Relaxed surfaces of LiSn2GaP4 (I-4)

Miller indices refer to the conventional cell with roughly a = 5.7 Å, c = 11.4 Å. A slab's termination, or an adsorbate's site, needn't be the most stable one. Unless it was free, the lattice is the bulk crystal's, which may come from another functional.

A (101) slab (3 Ga, 3 Li, 12 P and 6 Sn atoms), relaxed in r2SCAN with the first 10 atoms held:
24
Lattice="5.6631 0 0 -2.8316 6.3791 0 0 0 28.9717" pbc="T T F"
Li 2.832 3.865 11.682
P 1.399 2.003 12.215
Sn 2.832 0.047 12.951
P -1.528 4.513 13.602
Sn 0 2.608 14.22
P 4.265 0.647 14.953
Ga 2.832 5.17 15.488
P 1.528 3.271 16.109
Li 2.832 1.352 16.757
P -1.433 5.868 17.289
P 2.268 5.464 7.532
Sn 2.974 2.869 7.611
P 0.995 0.358 8.48
Sn 0.143 5.199 9.137
P -1.26 3.167 9.749
Ga -0.034 1.272 10.428
P 1.518 5.812 11.139
Sn -0.003 3.934 17.982
P 4.243 1.939 18.668
Sn 0.107 0.029 19.38
P 1.459 4.439 20.04
Ga 2.536 2.345 20.141
P 1.32 0.875 21.389
Li 0.011 5.434 21.661

A (100) slab (4 Ga, 4 Li, 16 P and 8 Sn atoms), relaxed in r2SCAN:
32
Lattice="5.6631 0 0 0 11.4325 0 0 0 25.8306" pbc="T T F"
P 1.755 8.152 7.137
P 3.255 9.647 7.112
Li 2.482 6.111 8.446
Sn 5.467 8.861 8.692
Sn 2.356 0.053 8.753
Ga 0.524 2.083 9.232
P 1.48 4.156 9.882
P 4.185 1.302 10.025
P 4.117 7.073 10.01
P 1.279 10.004 10.452
Sn 0.01 5.652 11.4
Ga 2.772 8.48 11.438
Li 5.516 0.025 11.637
Sn 2.916 2.852 11.566
P 4.107 9.945 12.811
P 1.488 7.099 12.877
P 1.343 1.383 12.954
P 4.388 4.229 13.02
Li 2.978 5.741 14.193
Sn 5.579 8.569 14.265
Ga 0.06 2.764 14.393
Sn 2.822 11.369 14.43
P 1.553 4.287 15.378
P 4.378 1.357 15.821
P 4.31 7.019 15.805
P 1.352 9.872 15.949
Ga 2.307 7.799 16.599
Sn 3.028 3.144 17.138
Sn 0.476 5.769 17.077
Li 0.35 0.395 17.385
P 1.077 2.436 18.694
P 5.239 3.931 18.718

A (101) slab (6 Ga, 6 Li, 24 P and 12 Sn atoms), relaxed in r2SCAN with the first 22 atoms held:
48
Lattice="6.9793 0 0 -2.3842 10.3522 0 0 0 29.5039" pbc="T T F"
Li 4.682 1.02 11.682
Li 0 6.196 11.682
P 3.561 3.085 12.215
P -1.121 8.261 12.215
Sn 1.192 2.569 12.951
Sn 3.49 7.745 12.951
P 0.063 4.742 13.602
P 2.361 9.918 13.602
Sn 4.682 4.118 14.22
Sn 0 9.294 14.22
P 1.158 1.016 14.953
P 3.456 6.192 14.953
Ga 5.874 0.491 15.488
Ga 1.192 5.667 15.488
P 4.668 2.452 16.109
P -0.014 7.628 16.109
Li 2.384 2.04 16.757
Li 4.682 7.216 16.757
P 1.263 4.105 17.289
P 3.561 9.281 17.289
Sn 5.874 3.589 18.026
Sn 1.192 8.765 18.026
P 1.532 6.074 7.567
Sn 3.884 1.775 7.686
P 4.922 8.851 8.362
P 2.003 4.112 8.566
Sn -0.746 6.716 8.568
Sn -0.345 2.86 8.962
Sn 2.536 8.144 9.057
P 1.193 10.303 9.584
P 5.54 4.914 10.022
Ga -1.056 9.83 10.378
Ga 3.229 4.727 10.548
P 0.084 1.403 10.996
P 2.232 6.75 11.093
P 4.664 5.733 18.483
P 2.411 0.573 18.712
Sn 2.334 5.209 19.253
Sn -2.334 10.182 19.428
Ga 3.63 1.961 20.148
P 5.975 2.077 20.081
P 1 7.18 20.099
Ga -1.473 6.606 20.495
P 2.855 3.845 21.349
P 4.78 8.668 21.342
Li -0.299 3.789 21.826
Li 2.893 7.2 21.887
P 4.501 5.075 22.175

A (103) slab (8 Ga, 8 Li, 32 P and 16 Sn atoms), relaxed in r2SCAN with the first 22 atoms held:
64
Lattice="5.6631 0 0 0 20.4778 0 0 0 26.9266" pbc="T T F"
P 4.23 4.501 11.422
P 1.399 14.74 11.422
Li 0 6.383 11.882
Li 2.832 16.621 11.882
P 4.36 8.371 12.271
P 1.528 18.61 12.271
Ga 2.832 0.089 12.673
Ga 0 10.327 12.673
P 1.433 1.966 13.128
P 4.265 12.205 13.128
Sn 2.832 4.033 13.463
Sn 0 14.272 13.463
P 1.304 5.993 13.871
P 4.135 16.232 13.871
Sn 2.832 7.978 14.254
Sn 0 18.217 14.254
P 1.399 10.042 14.583
P 4.23 20.281 14.583
Li 0 1.684 15.044
Li 2.832 11.923 15.044
P 4.36 3.673 15.433
P 1.528 13.912 15.433
P 4.014 5.164 7.503
Sn 4.972 2.82 7.675
P 2.135 14.666 7.935
P 4.081 9.135 8.118
P 1.387 19.089 8.054
Sn 5.31 7.051 8.47
Li 2.745 0.646 8.592
Li 5.315 11.201 8.643
Sn 2.647 17.045 8.567
P 3.821 13.477 8.845
P 1.465 2.81 9.036
Ga 2.767 4.738 9.531
Ga 0.064 14.858 9.511
P 1.511 6.696 10.029
P 4.564 16.855 10.07
Sn 0.125 19.053 10.234
Sn 2.852 8.86 10.282
P 4.136 0.464 10.628
P 1.229 10.788 10.62
Sn 0.014 2.425 11.11
Sn 2.829 12.712 11.111
Ga 5.644 5.591 15.842
Ga 2.837 15.893 15.837
P 4.202 7.435 16.35
P 1.454 17.765 16.343
Sn 0.046 9.467 16.714
Sn 3.008 19.76 16.756
P 1.587 1.345 16.861
P 4.186 11.495 16.939
Sn 2.899 3.404 17.43
Sn 5.574 13.532 17.397
P 4.231 15.64 17.779
P 0.87 4.904 18.009
Ga 5.482 1.262 18.319
Li 2.473 7.147 18.266
Li 5.604 17.741 18.331
Ga 2.442 11.232 18.439
P 1.361 9.256 18.776
P 4.34 19.82 18.839
P 5.036 3.518 18.995
Sn 2.14 15.488 19.213
P 1.355 13.07 19.425

A (211) slab (5 Ga, 5 Li, 20 P and 10 Sn atoms), relaxed in r2SCAN with the first 15 atoms held:
40
Lattice="6.9793 0 0 0.0866 10.6229 0 0 0 26.439" pbc="T T F"
P 5.908 2.95 11.193
Sn 0.087 9.113 11.467
P 4.705 9.887 11.881
Sn 5.874 5.321 12.085
P 3.505 6.177 12.361
Li 4.682 1.528 12.704
P 2.398 2.269 12.906
Ga 3.576 8.359 13.322
P 1.312 9.025 13.665
Sn 2.384 4.566 13.94
P 7.003 5.34 14.354
Sn 1.192 0.773 14.558
P 5.803 1.63 14.834
Li 0.087 7.604 15.176
P 4.782 8.345 15.379
P 5.78 4.713 7.439
Sn 1.417 4.777 7.354
P 4.547 0.761 7.808
Li 6.865 0.12 7.857
P 3.431 7.67 8.322
Ga 5.33 6.58 8.755
Sn 4.71 2.968 8.934
P 2.36 3.76 9.477
Sn 3.67 9.855 9.523
P 1.183 0.082 9.913
Li 2.461 6.176 10.115
P 0.072 6.821 10.408
Ga 1.157 2.283 10.82
Ga 5.943 3.805 15.845
P 3.64 4.408 16.202
Sn 4.72 10.585 16.444
P 2.223 0.783 16.937
Sn 3.819 6.797 16.993
P 1.466 7.519 17.326
Li 2.041 3.179 17.672
Ga 0.968 9.683 17.736
P 6.643 3.679 18.142
Sn 6.823 6.053 18.398
P 5.822 9.812 18.703
P 5.086 7.755 19.116

A (001) slab (6 Ga, 6 Li, 24 P and 12 Sn atoms), relaxed in r2SCAN with the first 28 atoms held:
48
Lattice="5.6631 0 0 0 11.3262 0 0 0 31.4287" pbc="T T F"
P 1.399 1.528 11.424
P 4.265 4.135 11.424
P 1.399 7.191 11.424
P 4.265 9.798 11.424
Sn 0 0 12.856
Li 2.832 2.832 12.856
Sn 0 5.663 12.856
Li 2.832 8.495 12.856
P 4.135 1.399 14.289
P 1.528 4.265 14.289
P 4.135 7.062 14.289
P 1.528 9.928 14.289
Ga 2.832 0 15.714
Sn 0 2.832 15.714
Ga 2.832 5.663 15.714
Sn 0 8.495 15.714
P 1.433 1.304 17.14
P 4.23 4.36 17.14
P 1.433 6.967 17.14
P 4.23 10.023 17.14
Li 0 0 18.572
Sn 2.832 2.832 18.572
Li 0 5.663 18.572
Sn 2.832 8.495 18.572
P 4.36 1.433 20.005
P 1.304 4.23 20.005
P 4.36 7.096 20.005
P 1.304 9.893 20.005
Sn 2.195 7.903 7.327
Li 5.655 0.737 7.709
P 2.003 3.523 8.5
P 4.343 7.106 8.496
P 1.259 9.993 8.523
P 3.724 2.038 8.639
Sn 2.846 5.586 9.937
Sn 2.817 0.026 10.01
Ga 0.044 2.865 10.007
Ga 5.607 8.494 9.969
Sn 2.776 0.048 21.427
Sn 2.885 5.648 21.446
Ga 0.037 8.535 21.426
Ga 5.627 2.734 21.5
P 4.848 10.44 22.777
P 0.726 0.785 22.932
P 4.229 4.102 22.95
P 1.412 7.217 22.907
Li 3.1 8.929 23.732
Sn 0.641 5.033 24.096
